Relaxed structures: amorphous Ge13Se55Te32

A learned potential made each cell by melting and quenching, and DFT then relaxed it at 0 K.

A cell of the glass, with its volume free (Ge13Se55Te32), relaxed in r2SCAN+rVV10:
100
Lattice="14.8195 0 0 0 14.8195 0 0 0 14.8195" pbc="T T T"
Se 4.554 0.63 0.236
Te 8.539 14.015 0.278
Ge 4.532 10.616 0.363
Te 10.678 8.448 0.586
Te 8.365 10.313 0.661
Te 12.097 12.217 0.914
Se 14.054 10.584 1.003
Te 6.795 1.294 1.075
Se 3.138 3.972 1.131
Te 13.477 14.706 1.175
Se 10.293 0.801 1.252
Se 1.523 8.035 1.346
Te 5.658 4.601 1.36
Se 1.045 13.869 1.371
Ge 13.156 6.012 2.083
Se 3.782 11.119 2.586
Se 11.083 6.958 2.731
Se 0.487 6.724 2.988
Se 13.62 3.873 3.08
Se 11.528 2.878 3.341
Se 6.661 8.523 3.281
Te 0.153 10.754 3.39
Se 6.937 12.549 3.655
Se 2.617 1.808 3.761
Te 1.626 14.28 3.83
Te 5.244 1.294 3.889
Ge 5.658 10.579 3.942
Se 8.068 1.094 4.253
Se 12.508 12.717 4.345
Se 10.408 13.932 4.328
Te 8.481 5.117 4.372
Se 9.767 10.074 4.585
Se 13.555 9.106 4.683
Se 5.949 4.898 4.86
Ge 8.87 12.217 5.003
Ge 5.702 7.247 5.067
Te 2.591 5.157 5.156
Ge 11.914 10.666 5.431
Se 3.376 7.588 5.463
Te 11.305 2.768 5.966
Se 5.031 10.42 6.245
Se 13.698 2.232 6.492
Se 5.206 1.594 6.579
Se 3.93 12.538 6.62
Te 7.733 1.329 6.725
Ge 8.735 6.194 6.708
Se 10.826 7.276 6.82
Se 13.976 5.569 6.922
Se 7.124 7.98 6.9
Te 14.142 14.295 6.863
Se 0.336 11.588 6.973
Te 1.884 0.543 7.151
Se 8.719 12.695 7.39
Se 2.841 4.34 7.555
Se 12.019 10.842 7.822
Se 2.291 11.852 8.156
Ge 12.105 5.984 8.346
Ge 0.998 5.573 8.426
Te 9.575 10.506 8.354
Se 8.314 4.805 8.609
Se 1.611 7.856 8.807
Te 10.685 3.876 9.152
Te 5.363 7.137 9.18
Te 6.202 12.443 9.422
Ge 13.522 14.782 9.466
Te 5.38 1.124 9.798
Se 13.501 2.401 9.818
Te 2.089 1.104 10.052
Se 11.493 13.841 10.101
Se 12.834 7.243 10.201
Se 4.766 3.454 10.416
Se 7.591 7.36 10.459
Te 8.044 1.119 10.728
Se 0.855 4.814 10.674
Se 0.556 13.962 10.706
Ge 2.038 6.879 10.922
Se 4.11 12.835 10.875
Te 8.074 13.227 11.288
Se 4.275 6.486 11.493
Te 10.769 6.927 11.674
Te 3.198 10.592 11.727
Se 7.286 9.333 11.777
Te 13.232 10.562 12.027
Te 10.555 9.667 12.149
Te 13.428 2.131 12.347
Se 10.883 1.575 12.557
Se 1.029 8.255 12.551
Te 12.007 12.936 12.614
Se 2.289 1.212 12.761
Se 4.537 1.768 12.842
Te 6.514 4.783 13.577
Se 2.442 4.758 13.876
Se 2.567 11.382 14.036
Ge 7.149 8.519 14.059
Te 13.318 6.011 14.334
Se 8.398 6.493 14.345
Ge 1.004 6.645 14.322
Se 6.331 11.822 14.293
Se 10.305 2.653 14.534
Se 4.867 8.288 14.746

A cell of the glass, with its volume free (Ge13Se55Te32), relaxed in r2SCAN+rVV10:
100
Lattice="14.7247 0 0 0 14.7247 0 0 0 14.7247" pbc="T T T"
Se 1.218 12.275 0.449
Se 3.743 8.709 0.49
Se 4.864 12.331 0.518
Se 8.116 4.996 0.564
Ge 2.773 6.546 0.797
Te 12.409 13.753 0.802
Te 12.161 5.104 1.289
Te 8.622 0.308 1.488
Se 1.046 3.124 1.636
Te 9.573 8.436 1.711
Te 12.761 10.136 1.708
Ge 0.736 0.784 1.763
Se 4.401 5.344 2.043
Se 0.683 6.629 1.956
Se 7.741 6.725 2.135
Te 8.462 3.145 2.315
Te 5.222 2.204 2.425
Se 11.103 3.168 2.52
Te 10.609 12.068 2.487
Se 13.283 0.597 2.779
Te 3.93 9.231 3.005
Se 2.378 14.451 3.049
Se 6.599 0.283 3.294
Te 11.708 7.112 3.345
Ge 4.111 6.762 3.933
Te 0.436 11.753 3.873
Te 14.688 2.978 4.05
Te 6.91 11.879 4.408
Se 2.027 6.29 4.935
Te 2.308 1.788 4.966
Se 13.26 10.434 4.961
Te 10.542 5.378 5.152
Te 11.417 12.208 5.155
Se 5.835 6.252 5.524
Se 7.731 9.813 5.648
Se 8.444 13.518 5.641
Se 5.139 4.034 5.712
Se 7.89 2.506 5.868
Se 1.377 12.881 5.999
Se 4.682 0.175 6.282
Se 4.103 9.378 6.386
Te 10.949 1.823 6.454
Ge 6.948 0.398 6.654
Se 13.6 1.842 6.742
Te 2.669 4.261 6.701
Te 10.322 7.61 6.759
Se 0.56 9.071 7.126
Se 14.056 5.99 7.268
Ge 6.159 9.925 7.418
Ge 0.657 11.381 7.711
Ge 8.145 2.862 8.22
Ge 2.647 9.139 8.262
Se 5.686 12.105 8.255
Se 13.434 12.585 8.329
Se 10.441 3.486 8.419
Te 14.209 3.691 8.398
Te 3.88 2.114 8.656
Te 12.227 6.969 8.727
Se 2.695 14.512 8.686
Se 6.562 4.535 8.854
Se 7.133 8.361 8.911
Se 9.241 11.866 8.908
Se 7.602 0.668 8.962
Se 10.662 10.015 9.178
Se 2.279 11.166 9.461
Se 3.253 7.279 9.606
Ge 12.559 11.208 10.094
Te 11.195 14.689 10.127
Se 2.433 3.416 10.369
Ge 5.332 8.126 10.423
Se 9.458 5.985 10.514
Te 0.885 14.607 10.476
Ge 6.048 11.838 10.579
Se 12.959 1.634 10.848
Se 14.571 5.927 10.947
Se 13.815 9.422 10.938
Ge 7.367 5.034 11.048
Se 8.36 12.2 11.064
Se 4.792 10.098 11.646
Se 5.231 13.834 11.568
Se 11.752 12.765 11.729
Se 5.887 6.542 12.14
Te 2.261 1.625 12.164
Te 11.699 3.479 12.202
Se 9.3 9.349 12.301
Se 7.589 3.159 12.5
Te 10.277 7.027 12.705
Te 0.288 10.796 12.876
Ge 0.122 5.425 13.143
Te 3.388 12.921 13.063
Se 5.28 3.433 13.259
Se 2.519 5.347 13.502
Se 13.583 3.403 13.918
Se 12.631 10.286 13.91
Te 7.568 9.42 14.247
Se 10.788 0.529 14.407
Se 0.471 14.368 14.365
Te 4.738 1.352 14.541
Te 7.253 12.229 14.57
Se 14.21 7.209 14.69

A cell of the glass, with its volume free (Ge13Se55Te32), relaxed in r2SCAN+rVV10:
100
Lattice="14.798 0 0 0 14.798 0 0 0 14.798" pbc="T T T"
Se 2.509 4.984 0.047
Te 4.945 6.021 0.022
Te 6.712 14.306 0.083
Te 14.293 4.258 0.344
Se 7.976 7.209 0.37
Se 3.333 11.702 0.678
Te 0.543 11.835 0.826
Te 3.646 14.176 0.829
Te 7.567 10.176 1.064
Se 12.546 11.895 1.103
Se 7.986 12.692 1.628
Se 13.953 0.664 1.668
Se 3.058 8.465 1.662
Te 4.578 2.557 1.8
Ge 1.892 6.374 1.871
Se 14.321 6.286 1.955
Te 9.75 6.552 2.155
Se 11.651 3.605 2.363
Ge 12.671 13.699 2.601
Se 10.929 8.643 2.882
Se 6.543 1.563 3.107
Se 10.581 14.556 3.227
Ge 13.329 2.2 3.379
Ge 0.597 11.481 3.429
Te 2.741 14.475 3.523
Se 6.844 9.651 3.636
Se 6.356 7.336 3.665
Ge 4.021 7.728 3.737
Se 0.026 9.183 3.833
Te 9.759 3.089 4.019
Se 2.819 5.71 3.997
Se 0.646 3.145 4.098
Se 2.815 12.062 4.187
Se 10.195 12.094 4.187
Se 6.425 12.767 4.522
Se 13.833 12.88 4.535
Te 9.765 9.455 5.101
Te 6.425 3 5.209
Se 12.609 1.418 5.531
Se 3.654 9.197 5.567
Ge 8.501 12.854 5.673
Ge 1.301 8.864 5.803
Te 10.998 4.382 6.103
Ge 0.01 2.131 6.156
Te 8.875 6.157 6.195
Se 9.031 0.208 6.503
Se 0.767 6.676 6.608
Se 11.87 9.654 6.644
Se 5.318 12.694 6.64
Se 5.274 1.378 6.836
Te 1.396 0.028 6.889
Se 0.538 10.678 7.144
Se 6.175 10.663 7.424
Se 8.475 11.259 7.517
Se 5.193 5.007 7.801
Ge 7.274 0.858 8.049
Se 0.089 3.689 7.955
Te 12.024 7.444 8.028
Te 12.506 13.593 8.114
Se 2.447 11.295 8.39
Se 14.502 7.377 8.584
Se 8.61 6.552 8.686
Se 8.493 2.779 8.856
Se 0.02 14.414 9.005
Ge 7.142 4.723 9.126
Se 3.953 8.04 9.165
Se 13.33 2.559 9.307
Te 4.35 13.985 9.432
Se 11.103 0.256 9.698
Te 3.514 2.33 9.887
Se 11.669 4.205 9.86
Ge 4.38 5.819 9.91
Se 6.872 14.208 9.906
Te 12.479 10.85 9.96
Se 2.474 4.63 10.592
Se 1.854 10.913 10.654
Se 9.961 13.582 11.083
Ge 3.056 8.874 11.176
Te 6.427 10.404 11.165
Se 6.307 5.37 11.273
Te 12.365 8.339 11.356
Te 2.754 13.861 11.808
Te 13.611 12.427 11.88
Se 1.524 7.361 12.086
Ge 11.893 3.893 12.222
Se 3.401 1.526 12.338
Se 9.02 1.998 12.508
Te 0.302 2.001 12.679
Se 4.742 9.331 12.805
Te 8.637 10.521 12.786
Se 12.478 1.704 12.871
Se 13.619 5.376 12.927
Se 9.674 4.206 13.111
Te 9.579 7.899 13.14
Te 11.285 13.115 13.315
Se 0.642 14.53 13.722
Te 0.888 9.233 13.861
Te 12.902 8.98 13.98
Te 5.829 3.472 14.32
Te 9.397 0.68 14.646

A cell of the glass, with its volume free (Ge13Se55Te32), relaxed in r2SCAN+rVV10:
100
Lattice="14.8412 0 0 0 14.8412 0 0 0 14.8412" pbc="T T T"
Te 1.608 13.77 0.082
Te 10.048 3.053 0.211
Se 6.91 11.029 0.152
Ge 5.31 7.355 0.49
Se 5.886 14.551 0.5
Se 14.286 1.905 0.676
Ge 7.818 13.15 0.79
Ge 2.479 5.125 0.967
Se 4.842 5.12 1.161
Se 12.331 13.319 1.195
Se 1.643 7.278 1.547
Te 8.66 6.786 1.773
Te 2.94 12.188 1.959
Te 14.318 14.501 2.216
Se 7.256 3.066 2.3
Ge 6.95 10.129 2.349
Se 14.198 10.207 2.311
Se 13.17 4.52 2.438
Se 1.845 3.416 2.509
Se 5.068 8.671 2.473
Te 5.578 1.14 2.563
Se 9.131 9.154 2.598
Se 10.64 1.152 2.914
Se 8.774 13.042 2.89
Te 12.303 6.76 3.244
Te 0.953 11.685 3.745
Ge 11.838 3.06 3.817
Ge 8.839 2.337 3.93
Se 12.566 10.036 3.998
Se 3.673 3.532 4.065
Se 6.651 11.709 4.129
Te 11.728 12.387 4.446
Se 9.992 4.279 4.671
Te 3.787 13.867 4.778
Se 1.59 0.382 5.019
Se 13.342 2.004 5.347
Te 4.69 6.585 5.331
Se 4.751 10.531 5.269
Se 1.255 8.793 5.648
Te 6.533 3.858 5.833
Se 0.055 5.179 5.802
Se 7.736 1.482 5.852
Te 12.7 6.501 5.993
Te 2.362 2.595 6.128
Se 13.653 12.88 6.078
Se 9.629 7.602 6.181
Se 5.729 8.704 6.407
Ge 1.316 6.801 6.922
Te 9.016 9.921 7.053
Se 10.303 14.391 7.132
Te 4.661 0.274 7.292
Se 2.209 10.193 7.278
Se 3.454 5.871 7.446
Te 12.087 1.671 7.579
Se 6.687 13.475 7.746
Te 12.107 12.948 8.127
Ge 7.193 4.419 8.314
Ge 9.249 6.659 8.389
Se 11.153 10.446 8.389
Te 5.592 11.399 8.576
Se 9.571 4.311 8.654
Te 0.821 1.367 8.791
Se 6.889 6.739 8.773
Te 2.64 13.83 8.84
Se 13.787 3.584 8.875
Se 0.344 7.198 9.069
Ge 1.099 9.428 9.237
Se 5.58 3.252 9.583
Se 10.245 8.102 10.01
Se 14.025 10.579 10.072
Se 2.145 2.701 10.54
Se 11.434 1.017 10.606
Se 9.627 12.62 10.566
Se 2.911 9.683 10.776
Te 0.37 12.711 10.84
Se 9.107 1.58 10.942
Te 12.211 6.827 11.043
Te 13.046 2.866 11.306
Te 6.026 11.611 11.372
Se 5.92 4.343 11.651
Se 6.232 14.111 11.719
Se 2.83 0.781 11.832
Ge 8.616 14.297 11.94
Te 9.191 10.825 12.3
Ge 1.959 11.222 12.332
Se 0.519 6.462 12.945
Se 9.752 4.482 12.996
Te 11.843 10.358 13.173
Te 6.285 2.408 13.252
Se 3.504 12.693 13.311
Se 4.109 8.092 13.417
Se 1.865 4.545 13.535
Te 11.128 6.591 13.533
Te 12.955 12.779 13.563
Te 3.622 1.917 13.983
Se 0.666 10.09 14.008
Te 12.223 1.56 14.126
Ge 1.832 8.017 14.126
Se 9.456 14.088 14.165
Se 7.491 7.276 14.41

A cell of the glass, with its volume free (Ge13Se55Te32), relaxed in r2SCAN+rVV10:
100
Lattice="14.7591 0 0 0 14.7591 0 0 0 14.7591" pbc="T T T"
Se 11.143 13.187 0.127
Ge 4.513 14.597 0.36
Se 5.828 1.776 0.934
Ge 0.76 11.059 0.856
Ge 12.037 11.097 0.904
Te 4.654 7.525 1.028
Ge 0.475 3.837 1.268
Se 10.457 9.357 1.275
Se 0.522 13.365 1.304
Te 9.831 2.109 1.373
Se 2.865 4.198 1.424
Se 11.164 4.233 1.711
Se 6.317 5.917 2.078
Ge 3.967 11.19 2.077
Se 6.021 9.952 2.363
Se 0.31 1.853 2.524
Se 14.216 5.665 2.455
Se 4.336 13.503 2.501
Ge 11.11 13.592 2.479
Se 0.575 9.59 2.644
Se 11.778 0.977 3.037
Se 8.814 13.06 2.983
Se 5.327 1.884 3.207
Se 12.494 11.755 3.174
Te 2.574 2.753 3.579
Se 2.56 10.386 3.9
Te 5.371 4.833 4.235
Te 2.238 7.231 4.296
Se 6.692 11.065 4.381
Te 9.286 8.552 4.546
Te 0.538 5.014 4.693
Te 11.739 7.392 4.689
Te 8.798 4.809 4.898
Te 14.223 14.374 4.904
Te 8.636 2.072 5.006
Se 11.392 4.859 5.217
Se 8.557 13.67 5.249
Te 4.68 11.267 5.919
Se 1.303 12.941 5.915
Se 5.729 6.828 5.959
Se 14.637 1.757 6.221
Se 10.463 12.759 6.424
Se 3.477 0.591 6.471
Se 5.012 2.429 6.829
Se 12.269 1.796 6.951
Te 2.595 7.627 6.972
Te 8.763 8.968 7.297
Se 13.044 11.037 7.398
Se 0.066 7.477 7.481
Te 6.88 5.173 7.596
Te 9.294 1.219 7.685
Ge 0.154 12.418 7.92
Se 1.594 4.12 8.049
Te 11.257 7.78 7.961
Se 12.262 3.752 8.175
Te 5.629 9.536 8.221
Te 9.48 11.887 8.609
Ge 3.767 3.303 8.668
Ge 14.291 9.449 8.67
Te 6.504 13.533 8.698
Te 3.728 14.172 8.718
Se 1.505 10.799 9.048
Se 14.622 14.452 9.112
Se 8.948 3.004 9.436
Se 5.075 5.133 9.478
Se 5.733 11.469 9.943
Se 7.151 7.971 10.038
Ge 1.416 5.181 10.189
Se 2.792 7.224 10.229
Se 3.246 1.751 10.397
Se 10.736 8.601 10.38
Te 13.239 3.061 10.498
Te 10.501 13.811 10.511
Se 13.86 5.526 10.724
Se 7.213 2.034 10.833
Te 13.266 8.793 11.024
Se 12.267 12.025 11.175
Ge 14.195 13.424 11.212
Se 2.547 3.806 11.748
Te 1.65 8.802 11.888
Te 6.752 4.145 12.115
Se 1.428 12.459 12.145
Te 6.042 8.199 12.283
Te 8.723 11.43 12.447
Se 10.674 4.009 12.618
Se 13.899 0.385 12.815
Se 5.52 13.662 13.213
Se 7.837 9.369 13.754
Se 14.24 3.456 13.933
Se 3.66 5.969 13.904
Te 1.281 6.898 13.89
Te 10.466 7.997 13.885
Ge 1.011 14.093 13.851
Se 2.669 0.987 14.118
Te 7.947 13.389 14.147
Te 8.603 4.226 14.24
Se 13.763 10.351 14.167
Ge 12.197 4.628 14.335
Se 12.847 6.902 14.435
Se 2.994 10.711 14.722

A cell of the glass, with its volume free (Ge13Se55Te32), relaxed in r2SCAN+rVV10:
100
Lattice="14.797 0 0 0 14.797 0 0 0 14.797" pbc="T T T"
Te 13.919 0.269 0.008
Se 4.163 2.905 0.437
Ge 6.999 6.487 0.488
Te 13.899 8.976 0.573
Te 2.814 0.85 0.973
Se 7.465 12.191 1.151
Se 11.607 1.579 1.266
Se 4.808 6.253 1.402
Te 9.635 10.713 1.476
Se 11.127 14.071 1.608
Se 1.537 12.408 1.946
Te 11.667 8.204 2.045
Se 9.416 2.625 2.102
Se 8.673 6.78 2.134
Te 0.215 4.218 2.321
Te 5.119 4.06 2.636
Se 4.764 14.619 2.575
Te 0.066 14.396 2.68
Se 4.814 10.744 2.938
Te 8.112 0.718 3.104
Te 1.151 6.642 3.214
Ge 3.514 12.753 3.265
Te 12.579 4.404 3.622
Se 8.955 10.298 3.888
Te 10.359 14.121 4.033
Te 8.945 4.7 4.297
Se 12.617 11.816 4.275
Se 3.776 9.224 4.421
Se 12.008 7.983 4.637
Te 0.051 10.538 4.646
Se 6.625 5.984 4.69
Se 6.828 13.132 4.934
Ge 11.042 10.164 5.037
Te 12.731 2.174 5.185
Se 2.876 12.952 5.548
Se 1.697 2.104 5.616
Te 2.116 6.005 5.679
Se 8.559 2.807 5.96
Ge 4.997 13.707 6.376
Se 5.312 1.292 6.493
Se 4.5 9.935 6.561
Ge 14.648 3.123 6.714
Te 5.593 4.894 6.68
Se 8.351 13.809 6.658
Se 14.735 5.52 6.903
Se 14.34 9.437 6.852
Se 6.526 8.793 7.062
Se 14.308 13.538 7.22
Te 10.469 7.376 7.336
Se 10.448 10.277 7.309
Ge 3.222 1.864 7.407
Se 11.432 4.938 7.837
Ge 9.643 3.442 7.975
Te 7.824 11.706 7.981
Se 12.277 13.185 8.327
Se 5.383 12.669 8.494
Te 6.028 6.882 8.634
Te 1.084 10.496 8.621
Se 3.242 3.905 8.703
Se 10.435 1.327 8.786
Se 2.746 14.792 8.759
Ge 0.403 0.2 8.873
Se 14.367 2.399 9.006
Te 2.46 8.161 8.992
Se 8.074 3.901 9.745
Te 9.62 7.449 10.08
Se 0.869 6.75 10.407
Se 7.245 0.113 10.502
Ge 8.898 1.783 10.518
Ge 12.998 12.601 10.529
Se 5.431 9.678 10.803
Se 9.647 10.097 10.789
Se 13.433 10.292 11.037
Se 0.115 13.965 11.023
Te 2.938 3.128 11.101
Se 11.831 7.046 11.231
Se 5.319 3.275 11.949
Se 11.252 13.376 11.908
Te 12.42 1.017 11.981
Te 10.997 4.605 12.026
Se 3.817 14.543 12.009
Te 6.623 11.624 12.106
Ge 5.815 0.95 12.218
Se 4.356 6.363 12.18
Ge 2.084 7.076 12.409
Se 13.321 3.826 12.477
Te 11.38 10.058 12.574
Se 10.049 1.825 12.701
Ge 5.268 8.465 12.797
Se 1.916 9.406 12.955
Te 4.424 12.523 13.465
Se 7.858 4.654 14.021
Te 13.731 6.537 13.968
Te 8.342 13.644 14.034
Se 0.838 1.966 14.093
Se 7.259 8.526 14.074
Se 1.313 5.696 14.185
Se 6.874 0.913 14.367
Se 3.755 9.355 14.425
Te 10.188 5.572 14.74
